Relaxed structures from a DFT study of a Si dangling bond (backed by three N) near the interface of Si3N4 on the polar faces of GaN

They can include metastable forms and reference structures, such as a clean host or a free molecule. Learned potentials proposed many of the starting structures, and made any amorphous part.

A reaction's end (FGa75H22N146Si50), relaxed in HSE06:
294
Lattice="11.4786 0 0 -0.4415 11.4701 0 -0.2932 -0.2245 23.9293" pbc="T T T"
H 7.254 10.293 0.026
N 10.161 1.234 0.445
N 0.035 6.633 0.547
N 9.184 4.409 0.687
N 6.994 1.968 0.818
N 3.839 2.716 0.84
N 0.763 3.57 0.837
N 6.132 4.983 0.765
N 2.169 8.86 0.838
N 10.54 9.638 0.793
N 4.305 11.091 0.777
N 1.687 0.434 0.86
N 3.058 5.779 0.885
N 8.306 7.359 0.934
N 5.267 8.081 0.902
N 7.419 10.404 1.013
Ga 8.74 2.502 1.254
Ga 9.232 10.973 1.321
Ga 6.531 0.272 1.449
Ga 0.404 1.683 1.361
Ga 5.691 3.175 1.411
Ga 10.952 4.878 1.418
Ga 4.755 6.264 1.419
Ga 1.784 7.033 1.372
Ga 10.137 7.843 1.355
Ga 0.842 10.184 1.394
Ga 3.377 0.903 1.455
Ga 2.583 4.086 1.468
Ga 7.846 5.563 1.461
Ga 3.919 9.341 1.495
Ga 7.001 8.617 1.566
N 0.356 1.744 3.338
N 8.799 2.507 3.271
N 10.968 4.834 3.339
N 10.107 7.847 3.316
N 9.221 10.94 3.3
N 6.534 0.196 3.402
N 3.478 0.949 3.406
N 5.655 3.263 3.371
N 2.571 4.002 3.41
N 7.876 5.55 3.381
N 4.818 6.318 3.389
N 1.693 7.091 3.356
N 3.911 9.365 3.414
N 0.816 10.123 3.367
N 7.004 8.614 3.469
Ga 1.684 0.452 3.985
Ga 10.093 1.238 3.992
Ga 7.014 1.997 3.956
Ga 3.902 2.735 4.029
Ga 0.803 3.511 3.998
Ga 9.213 4.269 3.982
Ga 6.104 5.031 4.022
Ga 3.026 5.807 3.981
Ga -0.051 6.602 4.018
Ga 8.353 7.335 4.019
Ga 2.124 8.863 4.024
Ga 10.531 9.648 3.978
Ga 7.457 10.429 4.009
Ga 5.23 8.084 4.061
Ga 4.346 11.158 4.058
N 7.009 1.986 5.929
N 9.216 4.274 5.933
N 3.024 5.805 5.947
N 10.529 9.647 5.937
N 1.69 0.456 5.959
N 10.094 1.222 5.955
N 3.904 2.742 5.979
N 0.81 3.51 5.953
N 6.117 5.032 5.963
N -0.064 6.583 5.963
N 8.344 7.344 5.96
N 5.228 8.095 5.994
N 2.132 8.875 5.972
N 7.455 10.413 5.96
N 4.345 11.158 6.001
Ga 6.562 0.208 6.599
Ga 3.448 0.964 6.62
Ga 0.381 1.73 6.619
Ga 8.764 2.491 6.583
Ga 5.676 3.243 6.59
Ga 2.579 4.023 6.597
Ga 10.981 4.788 6.588
Ga 7.886 5.552 6.564
Ga 4.785 6.299 6.6
Ga 1.715 7.084 6.592
Ga 10.104 7.878 6.6
Ga 7.005 8.624 6.578
Ga 3.896 9.37 6.614
Ga 0.81 10.15 6.619
Ga 9.217 10.91 6.61
N 8.76 2.494 8.535
N 5.67 3.236 8.542
N 10.995 4.79 8.539
N 7.882 5.564 8.5
N 4.791 6.287 8.547
N 1.721 7.087 8.534
N 10.111 7.903 8.549
N 6.997 8.626 8.522
N 6.55 0.192 8.561
N 3.449 0.963 8.576
N 0.391 1.724 8.59
N 2.581 4.018 8.555
N 3.894 9.355 8.554
N 0.817 10.145 8.59
N 9.215 10.905 8.571
Ga 9.208 4.298 9.122
Ga -0.051 6.601 9.134
Ga 8.337 7.354 9.119
Ga 5.236 8.08 9.142
Ga 10.088 1.224 9.188
Ga 6.995 1.977 9.185
Ga 3.9 2.748 9.211
Ga 0.835 3.51 9.23
Ga 6.131 5.015 9.155
Ga 3.016 5.799 9.197
Ga 2.135 8.857 9.221
Ga 7.444 10.395 9.191
Ga 4.322 11.139 9.178
Ga 1.709 0.439 9.277
Ga 10.547 9.677 9.284
N 9.206 4.335 11.044
N 8.347 7.376 11.032
N 10.066 1.236 11.127
N 6.146 4.981 11.108
N 3.008 5.801 11.145
N -0.055 6.636 11.051
N 5.248 8.041 11.08
N 4.284 11.087 11.115
N 6.994 1.958 11.152
N 3.901 2.753 11.168
N 0.831 3.521 11.223
N 2.148 8.829 11.18
N 7.43 10.39 11.163
N 1.72 0.421 11.255
N 10.555 9.738 11.318
Ga 10.97 4.866 11.637
Ga 6.479 0.155 11.721
Ga 8.778 2.558 11.688
Ga 7.881 5.619 11.708
Ga 4.803 6.245 11.706
Ga 10.093 7.891 11.734
Ga 7.001 8.579 11.707
Ga 3.933 9.276 11.748
Ga 0.354 1.706 11.836
Ga 5.672 3.214 11.768
Ga 1.675 7.049 11.818
Ga 3.49 0.957 11.859
Ga 2.602 4.046 11.903
Ga 9.13 10.998 11.865
Ga 0.93 10.101 12.005
H 3.728 1.108 13.441
H 0.218 1.505 13.379
N 8.958 2.94 13.533
N 6.113 0.019 13.557
N 10.824 5.193 13.563
N 8.108 5.763 13.611
N 5.013 6.082 13.61
N 9.997 7.808 13.631
N 6.981 8.257 13.595
N 1.401 7.125 13.742
N 4.059 8.666 13.745
N 2.932 4.267 13.787
N 9.029 -0.002 13.942
N 5.569 3.129 13.88
H 0.002 4.525 13.99
N 1.567 9.807 13.961
H 6.531 3.403 14.111
Si 9.185 4.564 14.052
H 4.267 9.599 14.128
Si 8.403 7.398 14.152
Si 5.494 7.596 14.196
Si 4.524 4.626 14.332
Si -0.219 6.827 14.265
H 0.475 2.618 14.457
Si 2.381 8.331 14.482
H 9.324 10.972 14.49
Si 5.62 1.341 14.594
Si 6.967 11.186 14.629
Si 8.851 1.726 14.715
N 0.57 3.369 15.142
N 7.271 1.38 15.293
Si 2.167 3.905 15.261
Si 0.896 10.582 15.259
N 1.523 0.788 15.511
N 9.332 4.336 15.694
N 10.675 10.631 15.684
N 3.354 2.741 15.843
N 4.661 0.472 15.906
N 10.115 1.824 15.913
N 5.69 7.64 15.911
N 8.465 7.861 15.855
N 6.583 10.172 15.927
N -0.397 6.789 16.018
N 4.647 4.832 16.09
Si 10.658 3.44 16.173
N 2.801 8.033 16.173
Si -0.097 0.786 16.287
Si 3.018 1.173 16.276
F 7.044 4.941 16.306
H 8.987 5.017 16.346
H 6.08 5.13 16.276
N 1.921 5.249 16.392
Si 7.037 8.587 16.443
Si 9.791 7.573 16.902
Si 4.371 7.927 16.901
N 1.286 10.018 16.9
Si 5.271 10.867 16.92
Si 4.487 3.322 17.002
H 6.399 2.083 17.078
Si 3.387 5.399 17.224
Si 0.467 5.746 17.156
Si -0.365 10.185 17.305
N 4.242 9.576 17.521
N 11.079 4.198 17.626
Si 2.509 9.157 17.603
N 5.657 2.356 17.728
N 2.585 1.357 17.924
N 10.296 8.906 17.944
N -0.143 0.305 18.008
H 6.715 6.222 18.047
N 9.381 6.432 18.104
N 4.048 6.692 18.101
N 6.839 0.125 18.177
N 3.461 4.002 18.209
N 7.088 8.778 18.158
H 2.053 0.606 18.336
N 0.594 6.741 18.591
H 8.744 2.136 18.659
Si 7.917 6.018 18.85
Si 7.365 10.367 18.883
Si 2.655 2.72 18.952
Si 10.05 3.893 19.049
N 9.644 2.209 19.123
Si 5.893 1.277 19.156
N 8.34 4.435 19.343
N 2.107 8.842 19.336
Si 10.364 0.686 19.422
Si 10.557 6.516 19.382
N 8.976 10.676 19.502
Si 10.107 9.3 19.642
Si 6.514 8.121 19.725
Si 4.274 6.278 19.827
Si 1.596 7.263 19.939
N 4.975 -0.068 19.954
N 1.291 3.026 19.979
N 3.812 2.29 20.121
N 10.918 4.978 20.082
N 5.419 4.903 20.18
N 2.559 5.86 20.269
N 7.513 6.879 20.312
N 9.905 7.78 20.331
N 4.899 7.924 20.263
N 6.642 9.755 20.323
N 6.391 2.478 20.367
Si 7.105 4.042 20.443
N 2.139 0.32 20.507
Si 1.114 4.657 20.615
N -0.024 9.893 20.587
Si 1.719 10.062 20.576
Si 3.772 0.729 20.804
Si 4.89 3.364 20.761
Si 4.788 9.74 20.801
N 10.988 0.936 21.142
Si 1.128 1.598 21.062
H -0.382 10.704 21.104
Si 8.708 7.396 21.499
H 0.153 8.222 21.506
N 0.7 7.363 21.556
N 3.144 9.888 21.666
Si 7.269 10.106 21.919
N 8.364 0.296 22.149
N 7.364 4.3 22.179
N 0.772 4.83 22.324
N 8.228 8.777 22.341
N 4.516 3.63 22.418
N 9.55 6.035 22.378
N 5.533 10.149 22.401
H 7.559 0.844 22.469
N 4.073 0.937 22.477
Si 9.805 1.262 22.507
N 1.675 2.301 22.544
N 10.122 3.036 22.528
H 5.487 6.114 22.566
Si -0.164 6.236 22.652
Si 8.97 4.401 22.842
Si 5.786 4.718 22.944
Si 3.426 2.403 23.049
Si 0.378 3.353 23.045
Si 4.055 10.827 22.956
H 1.93 8.634 23.748
H 10.168 9.397 23.704
H 5.014 7.91 23.814
H 7.962 7.288 23.855

A reaction's end (FGa75H22N146Si50), relaxed in HSE06:
294
Lattice="11.4786 0 0 -0.4415 11.4701 0 -0.2932 -0.2245 23.9293" pbc="T T T"
H 7.245 10.31 0.018
N 10.164 1.226 0.454
N 0.026 6.626 0.536
N 9.19 4.4 0.692
N 7 1.961 0.818
N 3.848 2.71 0.84
N 0.765 3.558 0.845
N 6.128 4.977 0.773
N 2.167 8.854 0.836
N 10.539 9.632 0.789
N 4.31 11.082 0.771
N 1.688 0.428 0.861
N 3.057 5.772 0.887
N 8.306 7.353 0.922
N 5.265 8.074 0.9
N 7.42 10.398 1.007
Ga 8.744 2.495 1.26
Ga 10.133 7.836 1.349
Ga 9.232 10.968 1.322
Ga 0.406 1.675 1.369
Ga 5.696 3.167 1.417
Ga 10.956 4.872 1.419
Ga 4.752 6.26 1.425
Ga 1.779 7.026 1.365
Ga 0.842 10.178 1.396
Ga 6.532 0.266 1.451
Ga 3.381 0.895 1.451
Ga 2.587 4.077 1.468
Ga 7.848 5.56 1.456
Ga 3.918 9.335 1.492
Ga 7.001 8.61 1.558
N 0.355 1.739 3.343
N 8.799 2.503 3.275
N 10.969 4.831 3.34
N 10.106 7.844 3.312
N 9.22 10.935 3.3
N 6.534 0.192 3.403
N 3.478 0.944 3.403
N 5.656 3.258 3.374
N 2.571 3.997 3.41
N 7.876 5.548 3.378
N 4.816 6.315 3.391
N 1.69 7.087 3.352
N 3.91 9.362 3.412
N 0.814 10.119 3.367
N 7.003 8.61 3.462
Ga 1.684 0.448 3.986
Ga 10.092 1.234 3.995
Ga 7.014 1.992 3.96
Ga 3.902 2.73 4.03
Ga 0.803 3.507 3.999
Ga 9.212 4.267 3.983
Ga 6.104 5.028 4.022
Ga 3.023 5.804 3.981
Ga -0.052 6.6 4.018
Ga 8.351 7.332 4.017
Ga 2.123 8.858 4.022
Ga 10.53 9.643 3.978
Ga 7.456 10.423 4.009
Ga 5.23 8.082 4.059
Ga 4.345 11.154 4.057
N 7.007 1.985 5.932
N 9.214 4.274 5.934
N 3.021 5.804 5.947
N 10.527 9.645 5.937
N 1.688 0.455 5.959
N 10.092 1.221 5.957
N 3.902 2.741 5.979
N 0.808 3.51 5.954
N 6.115 5.032 5.963
N -0.068 6.582 5.963
N 8.342 7.343 5.958
N 5.227 8.095 5.992
N 2.13 8.873 5.97
N 7.453 10.412 5.96
N 4.343 11.157 6
Ga 6.56 0.207 6.6
Ga 3.446 0.963 6.62
Ga 0.38 1.73 6.62
Ga 8.762 2.492 6.585
Ga 5.673 3.243 6.592
Ga 2.577 4.022 6.598
Ga 10.979 4.787 6.59
Ga 7.883 5.552 6.566
Ga 4.783 6.298 6.599
Ga 1.712 7.083 6.593
Ga 10.101 7.876 6.602
Ga 7.003 8.623 6.579
Ga 3.894 9.369 6.612
Ga 0.808 10.149 6.617
Ga 9.214 10.909 6.611
N 8.758 2.498 8.537
N 5.666 3.239 8.542
N 10.99 4.79 8.541
N 7.878 5.566 8.503
N 4.787 6.289 8.546
N 1.715 7.087 8.534
N 6.995 8.627 8.523
N 6.547 0.195 8.562
N 3.445 0.966 8.574
N 0.387 1.727 8.591
N 2.577 4.019 8.556
N 10.106 7.903 8.551
N 3.891 9.356 8.551
N 0.814 10.146 8.587
N 9.211 10.908 8.571
Ga 9.204 4.301 9.127
Ga -0.056 6.601 9.136
Ga 8.332 7.354 9.124
Ga 5.233 8.081 9.142
Ga 10.085 1.227 9.189
Ga 6.992 1.982 9.187
Ga 3.897 2.75 9.213
Ga 0.832 3.513 9.236
Ga 6.126 5.018 9.159
Ga 3.013 5.8 9.197
Ga 2.132 8.859 9.218
Ga 7.441 10.397 9.192
Ga 4.317 11.141 9.175
Ga 1.705 0.441 9.275
Ga 10.544 9.678 9.282
N 8.34 7.377 11.039
N 10.062 1.242 11.128
N 9.198 4.341 11.051
N 6.139 4.986 11.112
N 3.004 5.804 11.143
N -0.063 6.635 11.055
N 5.245 8.046 11.079
N 4.277 11.093 11.111
N 6.991 1.968 11.154
N 3.896 2.757 11.168
N 0.827 3.527 11.231
N 2.143 8.834 11.175
N 7.424 10.396 11.164
N 1.714 0.426 11.251
N 10.549 9.742 11.315
Ga 10.962 4.867 11.649
Ga 6.471 0.166 11.713
Ga 8.775 2.564 11.693
Ga 7.871 5.621 11.717
Ga 4.795 6.252 11.71
Ga 10.088 7.895 11.732
Ga 6.996 8.586 11.711
Ga 3.929 9.282 11.744
Ga 0.351 1.71 11.839
Ga 5.663 3.221 11.776
Ga 1.671 7.053 11.809
Ga 3.484 0.962 11.858
Ga 2.602 4.052 11.915
Ga 9.125 11.004 11.861
Ga 0.924 10.107 11.999
H 3.713 1.115 13.44
H 0.216 1.504 13.381
N 6.1 0.044 13.547
N 8.966 2.946 13.54
N 10.805 5.196 13.582
N 8.088 5.761 13.634
N 5.006 6.099 13.609
N 9.99 7.808 13.627
N 6.98 8.265 13.602
N 1.393 7.135 13.728
N 4.055 8.681 13.737
N 2.938 4.274 13.792
N 9.023 0.009 13.937
N 5.566 3.144 13.881
N 1.557 9.82 13.95
H -0.012 4.529 14.006
H 6.533 3.405 14.101
Si 9.169 4.565 14.072
H 4.258 9.614 14.124
Si 8.399 7.401 14.153
Si 5.489 7.606 14.2
Si -0.221 6.832 14.26
Si 4.531 4.653 14.364
H 0.438 2.634 14.46
Si 2.372 8.345 14.463
H 9.312 10.977 14.488
Si 5.609 1.36 14.594
Si 6.955 11.212 14.61
Si 8.848 1.729 14.719
N 0.546 3.381 15.147
N 7.264 1.398 15.286
Si 2.163 3.899 15.258
Si 0.895 10.593 15.253
N 1.523 0.797 15.516
N 9.23 4.308 15.732
N 10.672 10.638 15.681
N 3.36 2.744 15.847
N 4.66 0.476 15.906
N 10.106 1.824 15.923
N 5.688 7.667 15.917
N 8.467 7.851 15.859
N 6.574 10.199 15.9
N -0.397 6.783 16.008
N 4.653 4.852 16.096
N 2.784 8.05 16.147
Si 10.624 3.447 16.184
Si -0.095 0.792 16.292
Si 3.023 1.18 16.281
H 8.962 5.047 16.36
N 1.912 5.246 16.373
Si 7.048 8.63 16.409
Si 9.805 7.57 16.901
Si 4.338 7.932 16.874
N 1.286 10.018 16.891
Si 5.271 10.875 16.916
Si 4.513 3.359 16.989
H 6.403 2.082 17.078
Si 0.477 5.747 17.15
Si 3.379 5.393 17.199
Si -0.362 10.181 17.297
N 4.241 9.576 17.513
N 11.089 4.192 17.627
F 7.176 5.406 17.551
Si 2.505 9.161 17.604
N 5.664 2.367 17.724
N 2.584 1.35 17.927
N 10.304 8.901 17.943
N -0.126 0.291 18.011
N 9.468 6.407 18.105
N 3.91 6.721 18.108
H 6.331 7.048 18.064
N 7.145 8.842 18.117
N 6.846 0.139 18.174
N 3.463 4.008 18.207
H 2.027 0.611 18.326
H 5.736 6.686 18.329
N 0.64 6.754 18.574
H 8.769 2.151 18.79
Si 8.062 5.846 18.808
Si 2.674 2.716 18.945
Si 7.384 10.393 18.883
N 9.72 2.183 19.139
Si 10.165 3.849 19.106
Si 5.888 1.285 19.15
N 2.116 8.85 19.339
Si 10.405 0.656 19.439
Si 10.623 6.518 19.392
N 8.486 4.38 19.508
N 8.994 10.672 19.521
Si 6.516 8.103 19.629
Si 10.114 9.288 19.642
Si 4.25 6.276 19.847
Si 1.622 7.264 19.934
N 4.989 -0.08 19.951
N 1.321 3.019 19.997
N 3.85 2.276 20.097
N 11.014 4.988 20.086
N 7.515 6.816 20.148
N 5.428 4.908 20.167
N 4.913 7.92 20.245
N 2.573 5.857 20.316
N 9.908 7.764 20.323
N 6.65 9.729 20.296
N 6.412 2.479 20.366
N 2.154 0.314 20.512
Si 7.146 4.022 20.489
N -0.016 9.88 20.591
Si 1.73 10.059 20.582
Si 4.906 3.368 20.747
Si 1.175 4.654 20.65
Si 3.79 0.721 20.798
Si 4.803 9.721 20.789
Si 1.148 1.586 21.077
H -0.376 10.682 21.12
N 11.016 0.911 21.166
Si 8.683 7.327 21.432
N 0.7 7.351 21.544
H 0.156 8.211 21.498
N 3.154 9.875 21.666
Si 7.265 10.049 21.899
N 8.392 0.234 22.165
N 7.357 4.292 22.212
N 9.548 5.997 22.343
N 8.167 8.674 22.3
N 4.518 3.627 22.407
N 0.791 4.819 22.35
N 5.542 10.131 22.392
H 7.594 0.761 22.535
N 4.09 0.93 22.473
Si 9.82 1.232 22.516
N 10.128 3.015 22.529
N 1.689 2.293 22.555
H 5.49 6.108 22.569
Si -0.167 6.221 22.639
Si 8.977 4.378 22.848
Si 4.066 10.815 22.948
Si 3.44 2.395 23.049
Si 5.779 4.712 22.956
Si 0.386 3.339 23.055
H 1.929 8.632 23.746
H 10.186 9.393 23.699
H 7.964 7.295 23.841
H 5.011 7.9 23.812

A reaction's end (FGa75H20N146Si50), relaxed in HSE06:
292
Lattice="11.4786 0 0 -0.4415 11.4701 0 -0.2932 -0.2245 23.9293" pbc="T T T"
H 7.245 10.299 0.022
N 10.162 1.232 0.445
N 0.03 6.63 0.537
N 9.185 4.405 0.685
N 6.995 1.965 0.815
N 3.84 2.712 0.839
N 0.763 3.565 0.835
N 6.131 4.98 0.764
N 2.166 8.857 0.837
N 10.538 9.636 0.79
N 4.305 11.087 0.775
N 1.686 0.432 0.859
N 3.056 5.776 0.884
N 8.306 7.357 0.928
N 5.265 8.078 0.9
N 7.418 10.401 1.009
Ga 8.74 2.499 1.254
Ga 9.231 10.972 1.319
Ga 6.53 0.27 1.449
Ga 0.404 1.681 1.362
Ga 5.692 3.172 1.41
Ga 10.953 4.875 1.415
Ga 4.753 6.261 1.419
Ga 1.781 7.029 1.367
Ga 10.135 7.84 1.351
Ga 0.84 10.182 1.395
Ga 3.376 0.9 1.454
Ga 2.583 4.082 1.467
Ga 7.846 5.561 1.457
Ga 3.917 9.338 1.494
Ga 6.999 8.614 1.562
N 0.354 1.742 3.338
N 8.797 2.505 3.271
N 10.967 4.833 3.336
N 10.105 7.846 3.313
N 9.219 10.938 3.299
N 6.533 0.194 3.402
N 3.475 0.947 3.405
N 5.653 3.261 3.37
N 2.569 4 3.409
N 7.875 5.549 3.378
N 4.816 6.316 3.388
N 1.69 7.09 3.353
N 3.909 9.364 3.413
N 0.813 10.122 3.366
N 7.002 8.612 3.465
Ga 1.682 0.451 3.985
Ga 10.091 1.237 3.993
Ga 7.012 1.995 3.957
Ga 3.901 2.733 4.028
Ga 0.801 3.51 3.998
Ga 9.211 4.268 3.981
Ga 6.102 5.029 4.021
Ga 3.023 5.806 3.98
Ga -0.053 6.601 4.017
Ga 8.351 7.334 4.018
Ga 2.121 8.861 4.023
Ga 10.529 9.646 3.978
Ga 7.455 10.427 4.009
Ga 5.229 8.083 4.059
Ga 4.344 11.157 4.057
N 7.006 1.986 5.929
N 9.213 4.274 5.933
N 3.02 5.804 5.946
N 10.526 9.646 5.937
N 1.686 0.457 5.959
N 10.091 1.222 5.956
N 3.901 2.742 5.978
N 0.807 3.51 5.953
N 6.114 5.032 5.962
N -0.068 6.582 5.963
N 8.342 7.343 5.958
N 5.226 8.095 5.992
N 2.129 8.874 5.97
N 7.453 10.413 5.96
N 4.342 11.158 6
Ga 6.559 0.208 6.599
Ga 3.445 0.964 6.62
Ga 0.378 1.731 6.622
Ga 8.761 2.492 6.585
Ga 5.672 3.242 6.591
Ga 2.575 4.023 6.598
Ga 10.978 4.788 6.591
Ga 7.883 5.552 6.564
Ga 4.782 6.298 6.599
Ga 1.711 7.084 6.593
Ga 10.101 7.877 6.602
Ga 7.003 8.624 6.577
Ga 3.893 9.37 6.612
Ga 0.807 10.15 6.618
Ga 9.214 10.91 6.611
N 8.757 2.496 8.537
N 5.665 3.236 8.542
N 10.989 4.79 8.542
N 7.878 5.564 8.501
N 4.786 6.287 8.545
N 1.714 7.087 8.534
N 6.995 8.626 8.521
N 6.546 0.194 8.56
N 3.445 0.965 8.575
N 0.387 1.727 8.594
N 2.576 4.018 8.556
N 10.107 7.903 8.551
N 3.89 9.355 8.551
N 0.813 10.147 8.589
N 9.212 10.908 8.571
Ga 9.203 4.299 9.129
Ga -0.056 6.6 9.139
Ga 8.332 7.353 9.121
Ga 5.232 8.08 9.14
Ga 10.084 1.227 9.193
Ga 6.991 1.978 9.188
Ga 3.895 2.749 9.214
Ga 0.832 3.514 9.238
Ga 6.126 5.016 9.156
Ga 3.011 5.799 9.198
Ga 2.131 8.858 9.219
Ga 7.441 10.396 9.189
Ga 4.318 11.14 9.176
Ga 1.705 0.441 9.278
Ga 10.543 9.678 9.283
N 8.342 7.374 11.036
N 10.061 1.242 11.133
N 9.197 4.338 11.053
N 6.14 4.981 11.107
N 3.002 5.802 11.143
N -0.063 6.633 11.058
N 5.244 8.044 11.076
N 4.278 11.089 11.112
N 6.991 1.961 11.155
N 3.894 2.755 11.168
N 0.826 3.527 11.233
N 2.141 8.831 11.176
N 7.427 10.393 11.159
N 1.715 0.424 11.257
N 10.55 9.74 11.317
Ga 6.474 0.156 11.717
Ga 8.772 2.562 11.698
Ga 10.959 4.865 11.652
Ga 7.87 5.62 11.716
Ga 4.795 6.248 11.703
Ga 10.088 7.894 11.733
Ga 6.996 8.583 11.704
Ga 3.927 9.278 11.744
Ga 0.351 1.711 11.843
Ga 5.664 3.215 11.774
Ga 1.671 7.05 11.815
Ga 3.487 0.96 11.858
Ga 2.602 4.051 11.919
Ga 9.125 11 11.862
Ga 0.926 10.103 12.004
H 3.736 1.109 13.442
H 0.213 1.517 13.387
N 8.949 2.947 13.549
N 6.107 0.013 13.552
N 10.797 5.194 13.586
N 8.084 5.767 13.631
N 5.01 6.092 13.598
N 9.99 7.809 13.629
N 6.979 8.27 13.592
N 1.393 7.129 13.737
N 4.05 8.674 13.733
N 2.943 4.272 13.796
N 9.025 -0.001 13.939
N 5.572 3.128 13.872
H -0.016 4.531 14.009
N 1.56 9.812 13.957
H 6.54 3.384 14.092
Si 9.156 4.567 14.078
H 4.258 9.606 14.12
Si 8.395 7.407 14.151
Si 5.487 7.603 14.187
Si -0.224 6.831 14.263
Si 4.544 4.643 14.356
H 0.452 2.65 14.464
Si 2.377 8.336 14.477
H 9.32 10.973 14.488
Si 5.609 1.337 14.587
Si 6.96 11.182 14.623
Si 8.842 1.716 14.715
N 0.555 3.393 15.157
N 7.262 1.376 15.288
Si 2.176 3.906 15.269
Si 0.897 10.593 15.255
N 1.524 0.799 15.512
N 9.21 4.318 15.743
N 10.674 10.644 15.68
N 3.366 2.737 15.848
N 4.66 0.465 15.904
N 10.105 1.833 15.911
N 5.68 7.661 15.892
N 8.465 7.851 15.858
N 6.592 10.175 15.927
N -0.396 6.781 16.013
N 4.682 4.831 16.083
Si 10.618 3.456 16.174
N 2.8 8.041 16.165
Si -0.095 0.8 16.284
Si 3.024 1.176 16.281
H 9.027 5.098 16.357
N 1.942 5.25 16.398
Si 7.031 8.583 16.433
Si 9.803 7.579 16.896
Si 4.371 7.924 16.895
N 1.288 10.022 16.895
Si 5.272 10.863 16.916
Si 4.529 3.343 16.982
H 6.408 2.05 17.066
Si 3.434 5.394 17.201
Si 0.492 5.749 17.151
Si -0.362 10.192 17.298
N 4.244 9.575 17.52
N 11.073 4.209 17.616
Si 2.512 9.16 17.596
N 5.681 2.353 17.719
F 6.82 5.973 17.792
N 2.59 1.353 17.926
N 10.303 8.908 17.937
N -0.14 0.307 18.005
N 9.419 6.427 18.1
N 4.033 6.704 18.102
N 7.085 8.771 18.148
N 6.843 0.12 18.173
N 3.496 4.005 18.204
H 2.043 0.614 18.337
N 0.619 6.749 18.581
H 8.75 2.147 18.695
Si 7.996 5.97 18.847
Si 2.679 2.725 18.939
Si 7.368 10.362 18.873
Si 5.897 1.276 19.149
N 9.668 2.203 19.124
Si 10.094 3.879 19.063
N 2.115 8.846 19.333
Si 10.374 0.676 19.422
N 8.386 4.417 19.379
Si 10.595 6.517 19.383
N 8.979 10.67 19.497
Si 10.11 9.295 19.636
Si 6.504 8.127 19.706
Si 4.282 6.27 19.816
Si 1.619 7.262 19.933
N 4.98 -0.074 19.952
N 1.311 3.027 19.973
N 3.828 2.284 20.113
N 10.956 4.98 20.079
N 5.432 4.898 20.187
N 7.502 6.859 20.237
N 2.573 5.856 20.278
N 9.902 7.772 20.321
N 4.903 7.919 20.264
N 6.644 9.751 20.313
N 6.403 2.473 20.365
N 2.143 0.316 20.505
Si 7.114 4.035 20.451
Si 1.146 4.657 20.62
N -0.023 9.887 20.584
Si 1.723 10.06 20.573
Si 3.777 0.725 20.799
Si 4.899 3.359 20.759
Si 4.786 9.736 20.797
N 10.997 0.929 21.142
Si 1.137 1.597 21.056
H -0.38 10.697 21.103
N 0.701 7.355 21.543
Si 8.697 7.369 21.469
H 0.158 8.216 21.493
N 3.144 9.882 21.666
Si 7.264 10.088 21.911
N 8.375 0.272 22.153
N 7.364 4.297 22.183
N 0.781 4.825 22.327
N 8.197 8.735 22.318
N 4.518 3.625 22.416
N 9.547 6.02 22.356
N 5.534 10.143 22.397
H 7.573 0.814 22.491
N 4.076 0.933 22.474
Si 9.812 1.252 22.506
N 1.679 2.297 22.54
N 10.124 3.029 22.524
H 5.488 6.113 22.566
Si -0.164 6.229 22.641
Si 8.972 4.391 22.841
Si 5.784 4.716 22.943
Si 3.429 2.398 23.048
Si 0.382 3.348 23.043
Si 4.056 10.823 22.954
H 1.928 8.635 23.746
H 10.177 9.396 23.701
H 7.961 7.291 23.848
H 5.012 7.906 23.812
